Relaxed surfaces of Ba3Pd8Hg (R3m)

Miller indices refer to the conventional cell with roughly a = 5.6 Å, c = 27.4 Å. A slab's termination, or an adsorbate's site, needn't be the most stable one. Unless it was free, the lattice is the bulk crystal's, which may come from another functional.

A (0001) slab (12 Ba, 4 Hg and 32 Pd atoms), relaxed in r2SCAN with the first 30 atoms held:
48
Lattice="5.6682 0 0 0 9.8176 0 0 0 33.8878" pbc="T T F"
Hg 0 0 12.439
Ba 2.834 1.636 12.413
Pd 0 3.273 12.406
Hg 2.834 4.909 12.439
Ba 0 6.545 12.413
Pd 2.834 8.181 12.406
Pd 0 1.654 14.675
Pd 1.402 4.082 14.675
Pd 4.266 4.082 14.675
Pd 2.834 6.563 14.675
Pd 1.432 8.991 14.675
Pd 4.236 8.991 14.675
Ba 2.834 1.636 16.199
Ba 0 6.545 16.199
Pd 0 3.273 16.944
Pd 2.834 8.181 16.944
Ba 0 0 17.702
Ba 2.834 4.909 17.702
Pd 2.834 0.013 19.229
Pd 1.428 2.448 19.229
Pd 4.24 2.448 19.229
Pd 0 4.921 19.229
Pd 1.406 7.357 19.229
Pd 4.262 7.357 19.229
Ba 0 0 21.457
Pd 2.834 1.636 21.45
Hg 0 3.273 21.483
Ba 2.834 4.909 21.457
Pd 0 6.545 21.45
Hg 2.834 8.181 21.483
Pd 0 9.802 8.094
Ba 2.834 1.619 8.492
Ba 0 6.563 8.567
Pd 0 1.685 10.191
Pd 1.409 4.1 10.193
Pd 4.259 4.1 10.193
Pd 2.834 6.538 10.201
Pd 1.445 8.97 10.207
Pd 4.223 8.97 10.207
Pd 1.414 2.463 23.697
Pd 4.254 2.463 23.697
Pd 0 4.944 23.709
Pd 1.395 7.338 23.711
Pd 4.273 7.338 23.711
Pd 2.834 9.8 23.703
Ba 2.834 4.896 25.313
Ba 0 0.003 25.385
Pd 2.834 1.642 25.814

A (0001) slab (6 Ba, 2 Hg and 16 Pd atoms), relaxed in r2SCAN with the first 12 atoms held:
24
Lattice="5.6682 0 0 -2.8341 4.9088 0 0 0 33.1427" pbc="T T F"
Hg 0 0 12.439
Ba 2.834 1.636 12.413
Pd 0 3.273 12.406
Pd 0 1.654 14.675
Pd -1.402 4.082 14.675
Pd 1.402 4.082 14.675
Ba 2.834 1.636 16.199
Pd 0 3.273 16.944
Ba 0 0 17.702
Pd 2.834 0.013 19.229
Pd 1.428 2.448 19.229
Pd 4.24 2.448 19.229
Pd 0 0 8.109
Ba 2.834 1.636 8.411
Pd 0 1.667 10.214
Pd -1.39 4.075 10.214
Pd 1.39 4.075 10.214
Ba 0 0 21.417
Pd 2.834 1.636 21.455
Hg 0 3.273 21.49
Pd 2.834 0.025 23.712
Pd 1.438 2.442 23.712
Pd 4.23 2.442 23.712
Ba 0 0 25.212

A (10-11) slab (18 Ba, 6 Hg and 48 Pd atoms), relaxed in r2SCAN with the first 30 atoms held:
72
Lattice="9.6178 0 0 3.3405 10.833 0 0 0 30.2911" pbc="T T F"
Pd 4.617 4.508 12.31
Pd 6.287 9.924 12.31
Ba 1.658 2.455 12.73
Ba 3.328 7.871 12.73
Pd 8.343 0.393 13.115
Pd 10.013 5.81 13.115
Ba 7.744 3.543 13.399
Ba 9.415 8.96 13.399
Hg 2.796 5.069 14.336
Hg 4.466 10.486 14.336
Pd 3.79 0.33 14.752
Pd 4.617 3.009 14.752
Pd 5.461 5.747 14.752
Pd 6.287 8.426 14.752
Pd 6.475 0.969 15.144
Pd 8.145 6.386 15.144
Pd 9.185 1.628 15.548
Pd 10.013 4.315 15.548
Pd 10.855 7.044 15.548
Pd 11.684 9.732 15.548
Pd 2.208 2.285 15.952
Pd 3.878 7.701 15.952
Ba 6.888 3.808 16.887
Ba 8.558 9.224 16.887
Pd 4.617 1.542 17.141
Pd 6.287 6.959 17.141
Ba 3.328 4.905 17.561
Ba 4.998 10.322 17.561
Pd 10.013 2.844 17.945
Pd 11.684 8.26 17.945
Ba 3.414 10.786 8.345
Ba 5.666 1.214 8.472
Pd 8.381 3.194 8.474
Ba 7.824 6.475 8.512
Pd 10.103 8.893 8.484
Hg 1.362 2.988 9.261
Hg 2.766 7.573 9.277
Pd 2.862 0.622 9.972
Pd 3.908 3.277 9.995
Pd 4.766 5.929 9.982
Pd 5.389 8.689 9.957
Pd 8.065 9.382 10.249
Pd 6.525 3.909 10.319
Pd 9.197 4.598 10.727
Pd 9.97 7.296 10.731
Pd 8.357 1.831 10.753
Pd 10.819 10.048 10.758
Pd 2.215 5.281 11.007
Pd 3.871 10.627 11.223
Ba 5.237 1.332 12.088
Ba 6.895 6.793 12.077
Ba 7.739 0.58 18.201
Ba 9.416 5.992 18.208
Hg 2.803 2.118 19.099
Pd 4.656 0.08 19.537
Pd 5.49 2.715 19.54
Pd 6.361 5.414 19.579
Pd 7.197 8.18 19.576
Hg 4.577 7.459 19.742
Pd 8.18 3.373 20.047
Pd 9.848 8.851 20.022
Pd 0.425 1.356 20.349
Pd 11.61 6.744 20.302
Pd 12.511 9.54 20.282
Pd 10.836 4.069 20.355
Pd 3.844 4.718 20.662
Pd 5.537 10.161 20.687
Pd 6.158 3.833 21.839
Ba 8.49 6.28 21.788
Pd 7.945 9.597 21.833
Ba 7.229 0.714 21.85
Ba 3.188 1.99 22.229

A (10-14) slab (9 Ba, 3 Hg and 24 Pd atoms), relaxed in r2SCAN with the first 12 atoms held:
36
Lattice="5.6682 0 0 0 11.1638 0 0 0 27.2856" pbc="T T F"
Ba 2.834 10.641 11.877
Pd 2.834 4.432 12.33
Pd 2.834 7.219 12.312
Pd 1.428 2.157 12.975
Pd 4.24 2.157 12.975
Pd 0 10.986 13.647
Ba 0 5.397 13.652
Pd 1.402 8.673 14.321
Pd 4.266 8.673 14.321
Pd 2.834 3.585 14.948
Hg 2.834 6.378 14.962
Ba 2.834 0.178 15.409
Ba 0 7.699 7.941
Pd 0 4.385 8.451
Pd 0 1.571 8.571
Pd 1.409 10.398 9.095
Pd 4.259 10.398 9.095
Ba 2.834 2.657 9.262
Pd 2.834 8.103 9.676
Pd 1.452 5.798 10.309
Pd 4.216 5.798 10.309
Hg 0 3.469 10.989
Pd 0 0.688 11.058
Ba 0 8.46 11.444
Ba 0 2.369 15.818
Pd 0 7.309 16.233
Pd 0 10.086 16.303
Pd 1.415 5.044 16.984
Pd 4.253 5.044 16.984
Pd 2.834 2.767 17.625
Ba 2.834 8.01 17.857
Pd 1.413 0.509 18.194
Pd 4.255 0.509 18.194
Pd 0 6.633 18.774
Hg 0 9.412 19.079
Ba 0 3.267 19.349

A (01-12) slab (9 Ba, 3 Hg and 24 Pd atoms), relaxed in r2SCAN with the first 12 atoms held:
36
Lattice="5.6682 0 0 0 9.6178 0 0 0 28.1285" pbc="T T F"
Pd 2.834 6.815 12.516
Pd 1.432 9.224 12.527
Pd 4.236 9.224 12.527
Ba 0 2.734 12.779
Pd 2.834 4.174 13.287
Pd 2.834 1.464 14.06
Ba 0 6.265 14.057
Pd 2.834 8.397 14.81
Ba 0 0.207 15.345
Pd 1.406 3.332 15.613
Pd 4.262 3.332 15.613
Hg 2.834 5.733 15.604
Ba 2.834 4.134 7.841
Pd 1.416 1.231 8.109
Pd 4.252 1.231 8.109
Pd 0 8.434 8.181
Pd 0 5.787 8.721
Ba 2.834 8.003 9.253
Pd 0 3.16 9.445
Pd 0 0.504 10.335
Ba 2.834 1.916 10.804
Pd 1.458 5.017 10.938
Pd 4.21 5.017 10.938
Hg 0 7.425 10.946
Pd 0 5.152 17.102
Pd 1.43 7.546 17.214
Pd 4.238 7.546 17.214
Ba 2.834 0.994 17.319
Pd 0 2.514 17.842
Ba 2.834 4.53 18.647
Pd 0 9.354 18.72
Pd 0 6.654 19.389
Pd 1.423 1.708 20.038
Pd 4.245 1.708 20.038
Ba 2.834 8.347 20.254
Hg 0 4.114 20.451
